Relaxed structures from a DFT study of these cases:
- tetrakis(dimethylamido)hafnium adsorbed on a full inhibitor layer of ethanethiol (bound by EtSH + OH* → C2H5S* + H2O; 3.3 per nm²) on amorphous HfO2 with 6.7 OH per nm²
- the reaction Hf(NMe2)4 → HfC8H24N4(H)* (in which the surface's O-H bond parts, with what it took from the surface in brackets; Hf(NMe2)4 = tetrakis(dimethylamido)hafnium) at a full inhibitor layer of ethanethiol (bound by EtSH + OH* → C2H5S* + H2O; 3.3 per nm²) on amorphous HfO2 with 6.7 OH per nm²
- the reaction [C2H5S]* + Hf(NMe2)4 → NMe2* + [C2H5S]Hf(NMe2)3 (Hf(NMe2)4 = tetrakis(dimethylamido)hafnium) at a full inhibitor layer of ethanethiol (bound by EtSH + OH* → C2H5S* + H2O; 3.3 per nm²) on amorphous HfO2 with 6.7 OH per nm²
- the reaction O-H* + Hf(NMe2)4 → O-Hf(NMe2)3* + HNMe2 (Hf(NMe2)4 = tetrakis(dimethylamido)hafnium) at a full inhibitor layer of ethanethiol (bound by EtSH + OH* → C2H5S* + H2O; 3.3 per nm²) on amorphous HfO2 with 6.7 OH per nm²
- tetrakis(dimethylamido)hafnium adsorbed on a full inhibitor layer of ethanethiol (bound by EtSH + OH* → C2H5S* + H2O; 3.3 per nm²), less one molecule per cell, on amorphous HfO2 with 6.7 OH per nm²
- the reaction O-H* + Hf(NMe2)4 → O-Hf(NMe2)3* + HNMe2 (Hf(NMe2)4 = tetrakis(dimethylamido)hafnium) at a full inhibitor layer of ethanethiol (bound by EtSH + OH* → C2H5S* + H2O; 3.3 per nm²), less one molecule per cell, on amorphous HfO2 with 6.7 OH per nm²
- the reaction [C2H5S]* + Hf(NMe2)4 → NMe2* + [C2H5S]Hf(NMe2)3 (Hf(NMe2)4 = tetrakis(dimethylamido)hafnium) at a full inhibitor layer of ethanethiol (bound by EtSH + OH* → C2H5S* + H2O; 3.3 per nm²), less one molecule per cell, on amorphous HfO2 with 6.7 OH per nm²
- the reaction Hf(NMe2)4 → HfC8H24N4(H)* (in which the surface's O-H bond parts, with what it took from the surface in brackets; Hf(NMe2)4 = tetrakis(dimethylamido)hafnium) at a full inhibitor layer of ethanethiol (bound by EtSH + OH* → C2H5S* + H2O; 3.3 per nm²), less one molecule per cell, on amorphous HfO2 with 6.7 OH per nm²

They can include metastable forms and reference structures, such as a clean host or a free molecule. Learned potentials proposed many of the starting structures, and made any amorphous part.

A slab (C14H47Hf29N3O59S4), relaxed in r2SCAN+rVV10 with the first 49 atoms held:
156
Lattice="11.0452 0 0 -0.3012 10.8186 0 0 0 32.5" pbc="T T F"
H 3.936 6.808 6
O 4.147 7.473 6.655
H 0.503 1.544 7.021
H 2.618 3.776 7.005
O 1.034 0.885 7.479
O 1.971 3.436 7.627
H 6.892 8.544 7.691
O 1.544 9.102 7.869
O 9.528 8.735 8.066
Hf 3.057 7.979 8.209
H 4.377 10.627 8.22
O 2.018 6.307 8.3
O 4.565 9.685 8.312
O 6.901 8.257 8.61
Hf -0.088 9.996 8.559
O 10.165 4.413 8.75
Hf 2.333 1.742 8.914
O 4.261 1.958 8.916
Hf 1.026 4.792 8.981
H 6.879 6.044 8.958
O 9.872 0.572 9.287
O 6.962 5.309 9.578
O 7.571 2.533 9.751
Hf 8.725 8.243 9.782
O 1.72 0.124 9.932
Hf 5.617 9.168 10.042
O 1.548 3.061 10.13
Hf 8.717 4.309 10.109
O 3.958 7.954 10.117
Hf 5.618 2.347 10.356
O 9.403 6.454 10.389
O 10.53 9.066 10.431
O 5.564 0.263 10.567
Hf 8.797 1.012 10.78
O 7.66 9.826 10.836
O 0.983 5.385 10.872
O 5.046 4.194 10.951
O 6.887 7.56 10.973
O 9.74 2.813 11.216
Hf 6.206 5.764 11.69
O 1.466 8.172 11.661
Hf 0.733 10.249 11.7
Hf -0.152 6.857 11.828
Hf 0.517 3.438 11.92
O 7.726 4.499 11.956
O 4.279 2.079 12.061
O 6.846 1.814 12.203
Hf 3.387 7.977 12.179
O 5.192 9.052 12.168
O 9.966 0.19 12.262
O 1.001 1.498 12.36
O 4.187 6.146 12.369
O 10.28 5.032 12.609
O 2.803 10.187 12.579
Hf 5.151 0.312 12.662
Hf 7.382 8.708 12.732
Hf 4.009 3.958 12.819
O 9.394 8.116 12.792
O 2.039 4.116 13.173
O 6.83 6.859 13.392
O 6.674 10.445 13.526
Hf 7.398 3.192 13.587
O 5.773 4.359 13.637
O 0.429 9.887 13.702
O 0.392 6.864 13.898
Hf 10.791 1.077 13.995
O 8.841 1.782 14.282
O -0.032 3.146 14.294
O 3.043 8.068 14.251
O 4.444 0.143 14.614
Hf 10.277 5.127 14.592
O 3.784 2.796 14.653
Hf 10.138 8.599 14.734
Hf 2.23 10.099 14.722
O 8.277 4.738 14.821
O 7.892 8.703 14.911
O 6.473 1.888 15.021
Hf 7.91 0.222 15.142
O 1.587 1.137 15.056
H 4.869 7.457 15.086
Hf 1.901 3.318 15.25
Hf 7.502 6.645 15.267
O 9.59 10.513 15.333
O 3.278 5.224 15.394
Hf 1.875 6.844 15.399
O 9.511 6.832 15.603
O 5.454 7.05 15.753
O 0.921 8.609 15.832
Hf 4.729 1.673 15.946
O 0.796 5.093 15.859
H 10.482 1.505 16.808
O 5.197 3.544 16.937
Hf 4.492 5.551 16.882
H 10.445 3.261 17.113
O 3.082 7.136 17.128
O 2.363 2.978 17.152
S 3.193 10.412 17.167
S 6.81 0.48 17.418
H 7.867 3.885 17.36
H 3.255 8.064 17.377
C 10.213 2.279 17.547
H 1.18 0.061 17.57
H 5.899 3.44 17.592
H 9.122 2.231 17.668
H 5.751 9.041 17.736
S 6.98 6.069 17.757
C 7.915 4.562 18.215
C 1.721 10.642 18.22
H 8.962 4.857 18.324
H 7.416 9.27 18.29
C 6.412 9.696 18.306
H 1.233 8.563 18.402
H 1.349 6.41 18.487
H 10.66 6.685 18.744
N 10.909 2.089 18.795
H 2.204 0.679 18.863
H 10.303 0.065 18.954
Hf 1.527 3.291 18.978
C 1.468 9.404 19.049
S 3.822 4.892 19.218
C 0.539 6.289 19.205
H 6.352 3.612 19.419
C 10.35 0.997 19.545
C 7.401 3.912 19.487
H 4.072 1.785 19.573
N 0.402 4.913 19.595
H 8.001 3.027 19.709
H 2.343 9.155 19.655
H 0.625 9.56 19.724
C 5.916 9.88 19.725
H 4.896 10.267 19.725
H 3.085 7.098 19.809
H 9.314 1.203 19.865
H 0.759 6.941 20.066
H 5.922 8.919 20.245
H 7.47 4.598 20.332
C 3.694 6.347 20.31
H 6.55 10.575 20.278
H 10.948 0.801 20.437
H 9.546 5.371 20.388
H 4.706 6.743 20.417
C 3.644 1.768 20.582
N 2.323 2.35 20.604
C 10.449 4.794 20.635
H 10.15 3.753 20.775
H 3.63 0.718 20.917
H 4.343 2.318 21.233
H 2.115 5.538 21.535
H 10.807 5.186 21.602
C 3.108 5.971 21.659
C 1.763 2.331 21.935
H 0.766 2.776 21.948
H 3.736 5.237 22.166
H 1.674 1.304 22.324
H 3.029 6.856 22.295
H 2.388 2.892 22.648

A slab (C8H30Hf28O59S4), relaxed in r2SCAN+rVV10 with the first 49 atoms held:
129
Lattice="11.0452 0 0 -0.3012 10.8186 0 0 0 30" pbc="T T F"
H 3.936 6.808 6
O 4.147 7.473 6.655
H 0.503 1.544 7.021
H 2.618 3.776 7.005
O 1.034 0.885 7.479
O 1.971 3.436 7.627
H 6.892 8.544 7.691
O 1.544 9.102 7.87
O 9.528 8.735 8.066
Hf 3.057 7.979 8.209
H 4.377 10.627 8.22
O 2.018 6.307 8.3
O 4.565 9.685 8.312
O 6.901 8.257 8.61
Hf -0.088 9.996 8.559
O 10.165 4.413 8.75
Hf 2.333 1.742 8.914
O 4.261 1.958 8.916
Hf 1.026 4.792 8.981
H 6.879 6.044 8.958
O 9.872 0.572 9.287
O 6.962 5.309 9.578
O 7.571 2.533 9.751
Hf 8.725 8.243 9.782
O 1.72 0.124 9.932
Hf 5.617 9.168 10.042
O 1.548 3.061 10.13
Hf 8.717 4.309 10.109
O 3.958 7.954 10.117
Hf 5.618 2.347 10.356
O 9.403 6.454 10.389
O 10.53 9.066 10.431
O 5.564 0.263 10.567
Hf 8.797 1.012 10.78
O 7.66 9.826 10.836
O 0.983 5.385 10.872
O 5.046 4.194 10.951
O 6.887 7.56 10.973
O 9.74 2.813 11.216
Hf 6.206 5.764 11.69
O 1.466 8.172 11.661
Hf 0.733 10.249 11.7
Hf -0.152 6.857 11.828
Hf 0.517 3.438 11.92
O 7.726 4.499 11.956
O 4.279 2.079 12.061
O 6.846 1.814 12.203
Hf 3.387 7.977 12.179
O 5.192 9.052 12.168
O 9.968 0.187 12.261
O 1.005 1.5 12.357
O 4.176 6.151 12.359
O 10.28 5.031 12.61
O 2.801 10.185 12.592
Hf 5.134 0.318 12.681
Hf 7.377 8.716 12.736
Hf 4.022 3.962 12.8
O 9.397 8.116 12.798
O 2.039 4.133 13.186
O 6.822 6.871 13.395
O 6.659 10.448 13.542
Hf 7.376 3.185 13.601
O 5.774 4.396 13.61
O 0.425 9.891 13.711
O 0.398 6.845 13.908
Hf 10.777 1.07 13.99
O 8.839 1.796 14.28
O -0.026 3.139 14.264
O 3.036 8.064 14.265
O 3.795 2.778 14.534
O 4.419 0.161 14.641
Hf 10.279 5.122 14.593
Hf 10.131 8.61 14.742
Hf 2.227 10.09 14.741
O 8.278 4.738 14.828
O 7.897 8.704 14.916
O 6.458 1.93 15.038
O 1.575 1.155 15.052
Hf 1.933 3.315 15.145
H 4.875 7.501 15.149
Hf 7.882 0.259 15.154
Hf 7.501 6.658 15.267
O 9.576 10.535 15.349
O 3.288 5.209 15.436
Hf 1.882 6.83 15.411
O 9.518 6.829 15.602
O 5.463 7.074 15.799
O 0.908 8.594 15.835
O 0.817 5.026 15.859
Hf 4.628 1.711 15.998
O 2.859 2.655 16.923
O 5.339 3.608 16.858
H 6.303 3.589 16.862
Hf 4.508 5.547 16.925
O 3.039 7.112 17.153
S 3.119 10.41 17.222
S 6.769 0.548 17.412
H 8.202 3.994 17.411
H 1.164 0.356 17.501
H 3.155 8.028 17.467
H 2.976 3.212 17.73
S 7.016 6.069 17.752
H 6.017 9.033 17.803
H 9.938 5.696 18.03
H 8.508 9.285 18.114
C 1.926 0.014 18.202
C 8.059 4.654 18.273
H 0.871 8.816 18.379
C 6.433 9.833 18.417
H 2.202 0.859 18.833
C 9.403 5.131 18.795
H 1.431 5.724 18.829
C 7.815 9.485 18.935
H 7.498 4.109 19.034
C 1.142 9.653 19.025
H 10.018 4.275 19.083
S 3.608 4.733 19.132
H 5.733 10.024 19.231
H 8.225 10.3 19.533
C 2.149 5.718 19.649
H 7.765 8.585 19.551
H 0.258 9.94 19.601
H 9.276 5.772 19.668
H 1.909 9.32 19.727
H 2.474 6.746 19.81
H 1.212 4.107 20.747
C 1.535 5.137 20.908
H 0.665 5.725 21.211
H 2.252 5.136 21.73

A slab (C8H30Hf28O59S4), relaxed in r2SCAN+rVV10 with the first 49 atoms held:
129
Lattice="11.0452 0 0 -0.3012 10.8186 0 0 0 30" pbc="T T F"
H 3.936 6.808 6
O 4.147 7.473 6.655
H 0.503 1.544 7.021
H 2.618 3.776 7.005
O 1.034 0.885 7.479
O 1.971 3.436 7.627
H 6.892 8.544 7.691
O 1.544 9.102 7.87
O 9.528 8.735 8.066
Hf 3.057 7.979 8.209
H 4.377 10.627 8.22
O 2.018 6.307 8.3
O 4.565 9.685 8.312
O 6.901 8.257 8.61
Hf -0.088 9.996 8.559
O 10.165 4.413 8.75
Hf 2.333 1.742 8.914
O 4.261 1.958 8.916
Hf 1.026 4.792 8.981
H 6.879 6.044 8.958
O 9.872 0.572 9.287
O 6.962 5.309 9.578
O 7.571 2.533 9.751
Hf 8.725 8.243 9.782
O 1.72 0.124 9.932
Hf 5.617 9.168 10.042
O 1.548 3.061 10.13
Hf 8.717 4.309 10.109
O 3.958 7.954 10.117
Hf 5.618 2.347 10.356
O 9.403 6.454 10.389
O 10.53 9.066 10.431
O 5.564 0.263 10.567
Hf 8.797 1.012 10.78
O 7.66 9.826 10.836
O 0.983 5.385 10.872
O 5.046 4.194 10.951
O 6.887 7.56 10.973
O 9.74 2.813 11.216
Hf 6.206 5.764 11.69
O 1.466 8.172 11.661
Hf 0.733 10.249 11.7
Hf -0.152 6.857 11.828
Hf 0.517 3.438 11.92
O 7.726 4.499 11.956
O 4.279 2.079 12.061
O 6.846 1.814 12.203
Hf 3.387 7.977 12.179
O 5.192 9.052 12.168
O 9.969 0.188 12.26
O 1.006 1.5 12.358
O 4.178 6.152 12.361
O 10.282 5.032 12.609
O 2.803 10.185 12.593
Hf 5.132 0.316 12.682
Hf 7.378 8.715 12.738
Hf 4.022 3.962 12.799
O 9.398 8.117 12.798
O 2.039 4.134 13.185
O 6.827 6.871 13.397
O 6.658 10.448 13.546
Hf 7.376 3.185 13.596
O 5.773 4.395 13.607
O 0.426 9.892 13.711
O 0.396 6.847 13.91
Hf 10.778 1.071 13.992
O 8.839 1.796 14.282
O -0.026 3.14 14.264
O 3.036 8.063 14.265
O 3.795 2.783 14.537
O 4.418 0.168 14.644
Hf 10.276 5.123 14.592
Hf 10.13 8.608 14.744
Hf 2.227 10.093 14.743
O 8.272 4.748 14.8
O 7.898 8.699 14.917
O 6.46 1.935 15.042
O 1.575 1.159 15.054
Hf 1.932 3.322 15.146
H 4.877 7.453 15.104
Hf 7.883 0.259 15.157
Hf 7.502 6.647 15.27
O 9.575 10.535 15.35
O 3.282 5.215 15.44
Hf 1.881 6.832 15.412
O 9.518 6.827 15.605
O 5.458 7.05 15.775
O 0.909 8.599 15.835
O 0.815 5.027 15.853
Hf 4.633 1.72 15.999
H 6.311 3.621 16.828
O 2.863 2.669 16.929
O 5.346 3.621 16.854
Hf 4.499 5.555 16.941
H 8.522 3.568 17.09
O 3.029 7.112 17.171
S 3.121 10.413 17.223
S 6.772 0.563 17.416
H 1.155 0.331 17.501
H 3.155 8.036 17.459
H 9.677 4.794 17.648
H 2.956 3.211 17.744
S 6.951 6.147 17.784
H 6.016 9.053 17.842
C 8.901 4.095 17.969
H 8.504 9.301 18.142
C 1.925 0.004 18.202
H 0.925 5.571 18.363
H 0.901 8.797 18.395
C 6.433 9.863 18.442
H 9.365 3.353 18.625
C 7.798 4.814 18.722
H 2.19 0.857 18.828
H 7.015 4.127 19.046
C 7.816 9.522 18.963
C 1.158 9.642 19.034
S 3.694 4.719 19.174
H 5.736 10.068 19.255
C 1.02 5.478 19.446
H 8.232 10.349 19.54
H 8.198 5.303 19.611
H 2.675 6.85 19.638
H 7.766 8.636 19.6
H 0.27 9.919 19.609
H 0.766 4.45 19.715
H 1.931 9.327 19.739
C 2.426 5.823 19.899
H 0.292 6.146 19.916
H 2.523 5.718 20.981

A slab (C16H54Hf29N4O59S4), relaxed in r2SCAN+rVV10 with the first 49 atoms held:
166
Lattice="11.0452 0 0 -0.3012 10.8186 0 0 0 32.5" pbc="T T F"
H 3.936 6.808 6
O 4.147 7.473 6.655
H 0.503 1.544 7.021
H 2.618 3.776 7.005
O 1.034 0.885 7.479
O 1.971 3.436 7.627
H 6.892 8.544 7.691
O 1.544 9.102 7.869
O 9.528 8.735 8.066
Hf 3.057 7.979 8.209
H 4.377 10.627 8.22
O 2.018 6.307 8.3
O 4.565 9.685 8.312
O 6.901 8.257 8.61
Hf -0.088 9.996 8.559
O 10.165 4.413 8.75
Hf 2.333 1.742 8.914
O 4.261 1.958 8.916
Hf 1.026 4.792 8.981
H 6.879 6.044 8.958
O 9.872 0.572 9.287
O 6.962 5.309 9.578
O 7.571 2.533 9.751
Hf 8.725 8.243 9.782
O 1.72 0.124 9.932
Hf 5.617 9.168 10.042
O 1.548 3.061 10.13
Hf 8.717 4.309 10.109
O 3.958 7.954 10.117
Hf 5.618 2.347 10.356
O 9.403 6.454 10.389
O 10.53 9.066 10.431
O 5.564 0.263 10.567
Hf 8.797 1.012 10.78
O 7.66 9.826 10.836
O 0.983 5.385 10.872
O 5.046 4.194 10.951
O 6.887 7.56 10.973
O 9.74 2.813 11.216
Hf 6.206 5.764 11.69
O 1.466 8.172 11.661
Hf 0.733 10.249 11.7
Hf -0.152 6.857 11.828
Hf 0.517 3.438 11.92
O 7.726 4.499 11.956
O 4.279 2.079 12.061
O 6.846 1.814 12.203
Hf 3.387 7.977 12.179
O 5.192 9.052 12.168
O 9.969 0.18 12.258
O 1.004 1.496 12.352
O 4.183 6.153 12.368
O 10.28 5.033 12.605
O 2.806 10.185 12.592
Hf 5.126 0.318 12.698
Hf 7.381 8.713 12.736
Hf 4.023 3.961 12.801
O 9.399 8.116 12.802
O 2.04 4.129 13.167
O 6.842 6.861 13.39
O 6.665 10.445 13.54
Hf 7.378 3.186 13.601
O 5.774 4.392 13.618
O 0.433 9.885 13.711
O 0.404 6.846 13.907
Hf 10.776 1.061 13.982
O -0.033 3.138 14.249
O 8.84 1.793 14.273
O 3.045 8.061 14.264
O 3.792 2.79 14.557
Hf 10.287 5.128 14.585
O 4.42 0.184 14.651
Hf 10.14 8.605 14.745
Hf 2.252 10.112 14.737
O 8.291 4.737 14.816
O 7.89 8.686 14.925
O 1.57 1.147 15.03
O 6.462 1.932 15.042
Hf 7.879 0.267 15.145
Hf 1.91 3.308 15.129
H 4.876 7.313 15.062
Hf 7.508 6.631 15.259
O 9.57 10.53 15.347
O 3.273 5.19 15.406
Hf 1.897 6.835 15.411
O 9.527 6.826 15.607
O 5.461 6.926 15.738
O 0.914 8.591 15.846
O 0.818 5.028 15.856
Hf 4.668 1.821 16.046
O 2.66 2.623 16.946
Hf 4.535 5.404 16.887
O 5.164 3.56 17.018
O 3.054 7.057 17.164
S 3.111 10.427 17.245
H 1.082 0.179 17.385
S 6.808 0.51 17.432
H 9.864 5.102 17.442
H 3.2 7.971 17.466
H 7.696 3.751 17.567
H 6.136 8.951 17.634
H 2.821 3.208 17.702
S 7.003 6.032 17.794
H 8.604 9.3 18.049
C 1.541 10.772 18.133
C 7.939 4.537 18.284
C 6.497 9.724 18.315
C 9.43 4.786 18.39
H 0.958 8.715 18.414
H 1.999 0.863 18.713
H 9.939 3.869 18.705
H 1.363 5.918 18.718
C 7.876 9.397 18.859
C 1.117 9.612 19.015
H 9.651 5.571 19.116
H 5.76 9.815 19.115
H 5.636 2.942 19.159
S 3.397 4.808 19.217
H 7.542 4.252 19.259
H 7.855 8.448 19.398
H 4.618 0.854 19.485
H 0.178 9.852 19.524
H 8.23 10.182 19.53
C 1.982 5.903 19.615
H 3.462 2.163 19.788
H 2.367 6.906 19.775
H 5.296 7.295 19.781
H 1.871 9.396 19.777
H 6.907 1.124 20.033
C 4.381 1.698 20.139
N 5.479 2.691 20.143
H 3.932 8.304 20.279
C 6.696 2.012 20.633
H 7.548 2.684 20.585
H 0.806 4.402 20.645
H 7.263 6.677 20.685
C 4.793 7.726 20.653
C 1.201 5.406 20.814
H 0.356 6.075 21
H 5.491 8.45 21.105
H 4.234 1.331 21.156
H 8.723 5.831 21.181
Hf 4.947 4.741 21.367
C 7.715 6.123 21.508
N 4.399 6.705 21.599
H 6.537 1.715 21.67
H 1.82 5.391 21.713
H 2.513 2.898 21.926
N 6.925 4.958 21.855
H 2.747 7.798 22.338
H 8.569 3.747 22.432
H 7.832 6.808 22.362
C 3.657 7.287 22.695
C 7.626 4.152 22.831
C 2.872 3.053 22.945
N 4.075 3.862 22.955
H 7.02 3.308 23.165
H 4.253 8.04 23.236
H 3.05 2.066 23.395
H 3.351 6.523 23.411
H 2.064 3.535 23.512
H 7.886 4.745 23.723
C 4.535 4.121 24.307
H 5.395 4.794 24.304
H 4.83 3.194 24.819
H 3.746 4.592 24.909

A slab (C8H30Hf28O59S4), relaxed in r2SCAN+rVV10 with the first 49 atoms held:
129
Lattice="11.0452 0 0 -0.3012 10.8186 0 0 0 30" pbc="T T F"
H 3.936 6.808 6
O 4.147 7.473 6.655
H 0.503 1.544 7.021
H 2.618 3.776 7.005
O 1.034 0.885 7.479
O 1.971 3.436 7.627
H 6.892 8.544 7.691
O 1.544 9.102 7.87
O 9.528 8.735 8.066
Hf 3.057 7.979 8.209
H 4.377 10.627 8.22
O 2.018 6.307 8.3
O 4.565 9.685 8.312
O 6.901 8.257 8.61
Hf -0.088 9.996 8.559
O 10.165 4.413 8.75
Hf 2.333 1.742 8.914
O 4.261 1.958 8.916
Hf 1.026 4.792 8.981
H 6.879 6.044 8.958
O 9.872 0.572 9.287
O 6.962 5.309 9.578
O 7.571 2.533 9.751
Hf 8.725 8.243 9.782
O 1.72 0.124 9.932
Hf 5.617 9.168 10.042
O 1.548 3.061 10.13
Hf 8.717 4.309 10.109
O 3.958 7.954 10.117
Hf 5.618 2.347 10.356
O 9.403 6.454 10.389
O 10.53 9.066 10.431
O 5.564 0.263 10.567
Hf 8.797 1.012 10.78
O 7.66 9.826 10.836
O 0.983 5.385 10.872
O 5.046 4.194 10.951
O 6.887 7.56 10.973
O 9.74 2.813 11.216
Hf 6.206 5.764 11.69
O 1.466 8.172 11.661
Hf 0.733 10.249 11.7
Hf -0.152 6.857 11.828
Hf 0.517 3.438 11.92
O 7.726 4.499 11.956
O 4.279 2.079 12.061
O 6.846 1.814 12.203
Hf 3.387 7.977 12.179
O 5.192 9.052 12.168
O 9.971 0.187 12.257
O 1.005 1.5 12.354
O 4.176 6.151 12.358
O 10.282 5.032 12.612
O 2.8 10.187 12.596
Hf 5.128 0.316 12.687
Hf 7.374 8.715 12.737
Hf 4.025 3.96 12.8
O 9.395 8.115 12.797
O 2.041 4.134 13.187
O 6.819 6.872 13.397
O 6.656 10.446 13.544
Hf 7.378 3.188 13.595
O 5.775 4.4 13.608
O 0.424 9.89 13.71
O 0.396 6.847 13.909
Hf 10.778 1.071 13.988
O 8.842 1.797 14.275
O -0.023 3.139 14.265
O 3.037 8.061 14.264
O 3.802 2.776 14.533
Hf 10.282 5.122 14.596
O 4.415 0.151 14.653
Hf 10.129 8.604 14.739
O 8.279 4.738 14.825
Hf 2.213 10.093 14.753
O 7.898 8.701 14.915
O 1.577 1.158 15.04
O 6.457 1.929 15.02
Hf 1.942 3.31 15.146
Hf 7.886 0.263 15.151
H 4.882 7.506 15.156
Hf 7.501 6.655 15.269
O 9.575 10.533 15.341
O 3.292 5.203 15.449
Hf 1.887 6.832 15.411
O 9.519 6.827 15.608
O 5.467 7.072 15.805
O 0.912 8.595 15.831
O 0.823 5.025 15.859
Hf 4.645 1.709 15.998
O 2.867 2.635 16.923
O 5.347 3.614 16.856
H 6.311 3.603 16.858
Hf 4.507 5.55 16.934
O 3.05 7.129 17.144
S 3.199 10.395 17.212
S 6.813 0.606 17.424
H 8.158 3.945 17.432
H 3.193 8.054 17.423
H 0.766 0.946 17.459
H 3.007 3.208 17.72
H 0.198 10.044 17.742
S 7.031 6.066 17.756
H 6.049 9.091 17.799
H 8.537 9.332 18.135
C 0.886 0.143 18.185
C 8.114 4.668 18.253
H 9.115 5.096 18.345
H 1.414 5.697 18.443
C 6.462 9.886 18.421
C 2.039 10.808 18.58
H 2.725 0.913 19.018
C 7.838 9.532 18.952
H 0.292 0.379 19.073
S 3.525 4.721 19.109
H 5.754 10.075 19.229
H 2.162 10.012 19.317
H 6.661 3.594 19.445
C 1.868 5.459 19.404
C 7.66 4.02 19.546
H 0.855 3.562 19.615
H 7.78 8.632 19.567
H 8.248 10.346 19.552
H 8.349 3.214 19.812
H 2.007 6.392 19.952
C 0.991 4.489 20.176
H 7.64 4.745 20.36
H 0.006 4.93 20.354
H 1.432 4.235 21.141

A slab (C16H54Hf29N4O59S4), relaxed in r2SCAN+rVV10 with the first 49 atoms held:
166
Lattice="11.0452 0 0 -0.3012 10.8186 0 0 0 32.5" pbc="T T F"
H 3.936 6.808 6
O 4.147 7.473 6.655
H 0.503 1.544 7.021
H 2.618 3.776 7.005
O 1.034 0.885 7.479
O 1.971 3.436 7.627
H 6.892 8.544 7.691
O 1.544 9.102 7.869
O 9.528 8.735 8.066
Hf 3.057 7.979 8.209
H 4.377 10.627 8.22
O 2.018 6.307 8.3
O 4.565 9.685 8.312
O 6.901 8.257 8.61
Hf -0.088 9.996 8.559
O 10.165 4.413 8.75
Hf 2.333 1.742 8.914
O 4.261 1.958 8.916
Hf 1.026 4.792 8.981
H 6.879 6.044 8.958
O 9.872 0.572 9.287
O 6.962 5.309 9.578
O 7.571 2.533 9.751
Hf 8.725 8.243 9.782
O 1.72 0.124 9.932
Hf 5.617 9.168 10.042
O 1.548 3.061 10.13
Hf 8.717 4.309 10.109
O 3.958 7.954 10.117
Hf 5.618 2.347 10.356
O 9.403 6.454 10.389
O 10.53 9.066 10.431
O 5.564 0.263 10.567
Hf 8.797 1.012 10.78
O 7.66 9.826 10.836
O 0.983 5.385 10.872
O 5.046 4.194 10.951
O 6.887 7.56 10.973
O 9.74 2.813 11.216
Hf 6.206 5.764 11.69
O 1.466 8.172 11.661
Hf 0.733 10.249 11.7
Hf -0.152 6.857 11.828
Hf 0.517 3.438 11.92
O 7.726 4.499 11.956
O 4.279 2.079 12.061
O 6.846 1.814 12.203
Hf 3.387 7.977 12.179
O 5.192 9.052 12.168
O 9.976 0.189 12.254
O 1.012 1.501 12.348
O 4.164 6.147 12.348
O 10.281 5.028 12.597
O 2.799 10.176 12.604
Hf 5.137 0.318 12.679
Hf 4.02 3.964 12.784
O 9.378 8.106 12.802
Hf 7.361 8.71 12.751
O 2.046 4.164 13.21
O 6.767 6.881 13.418
O 6.654 10.456 13.55
Hf 7.37 3.202 13.59
O 5.768 4.413 13.584
O 0.416 9.878 13.704
O 0.388 6.845 13.917
Hf 10.787 1.07 13.981
O 8.845 1.808 14.263
O -0.013 3.137 14.251
O 3.033 8.032 14.278
O 4.412 0.178 14.637
O 3.815 2.836 14.551
Hf 10.271 5.128 14.579
Hf 10.12 8.592 14.743
Hf 2.212 10.083 14.736
O 8.27 4.751 14.778
O 7.872 8.69 14.934
O 1.582 1.141 15.015
O 6.448 1.98 15.022
Hf 7.899 0.291 15.141
Hf 1.941 3.33 15.161
Hf 7.472 6.629 15.281
O 9.568 10.533 15.335
Hf 1.889 6.809 15.442
H 4.859 7.418 15.36
O 9.492 6.818 15.601
O 3.251 5.197 15.694
O 0.9 8.592 15.829
O 0.781 5.015 15.857
Hf 4.65 1.727 15.987
O 5.45 6.969 15.993
O 2.819 2.465 16.88
H 7.977 3.592 17.041
O 5.148 3.593 17.12
O 2.965 7.208 17.225
S 3.302 10.341 17.168
H 6.088 3.58 17.331
Hf 4.415 5.602 17.262
S 6.918 0.778 17.416
H 3.158 8.162 17.356
H 0.888 0.866 17.522
H 2.971 3.012 17.681
H 9.26 4.612 17.658
S 7.2 5.789 17.718
H 0.332 9.952 17.694
H 6.329 9.273 17.825
C 8.235 4.281 17.852
H 8.814 9.698 18.04
H 0.772 3.049 18.1
C 1.013 0.02 18.198
H 0.824 7.317 18.211
C 6.719 10.088 18.431
H 10.278 6.61 18.562
C 2.169 10.663 18.573
H 0.156 4.566 18.783
C 0.836 3.731 18.949
H 4.531 8.406 18.912
C 8.137 9.81 18.891
S 2.531 4.417 19.026
C 0.033 7.256 18.959
H 0.42 0.194 19.101
H 2.859 0.736 19.07
H 6.131 7.655 19.119
H 10.643 8.262 19.059
H 8.718 2.692 19.198
C 8.129 3.61 19.206
H 2.301 9.822 19.256
H 6.04 10.225 19.274
H 7.099 3.329 19.434
N 4.492 6.367 19.496
C 5.11 7.702 19.511
H 8.172 8.883 19.471
H 8.519 10.623 19.513
H 8.494 4.261 20.002
H 10.588 2.55 20.213
H 6.36 5.638 20.217
N 0.551 6.781 20.221
C 0.531 3.012 20.252
H 5.035 4.458 20.267
H 1.266 2.229 20.445
C 5.29 5.51 20.404
H 5.177 8.112 20.523
Hf 2.505 6.446 20.678
H 9.733 6.034 20.879
H 0.554 3.713 21.089
H 0.936 9.21 21.054
C 10.543 6.705 21.21
H 10.084 7.69 21.391
H 5.117 5.759 21.463
H 2.219 10.334 21.544
H 3.334 3.575 21.597
N 2.717 8.273 21.646
C 1.761 9.353 21.753
H -0.125 6.328 22.162
H 4.41 9.393 22.287
N 2.523 5.344 22.398
C 3.053 4.004 22.558
H 4.492 7.65 22.604
C 3.813 8.507 22.563
H 1.34 9.418 22.771
H 2.309 3.334 23.014
H 3.937 3.998 23.215
H 1.697 6.87 23.588
H 3.449 8.677 23.588
C 2.067 5.849 23.68
H 1.258 5.224 24.089
H 2.878 5.847 24.424
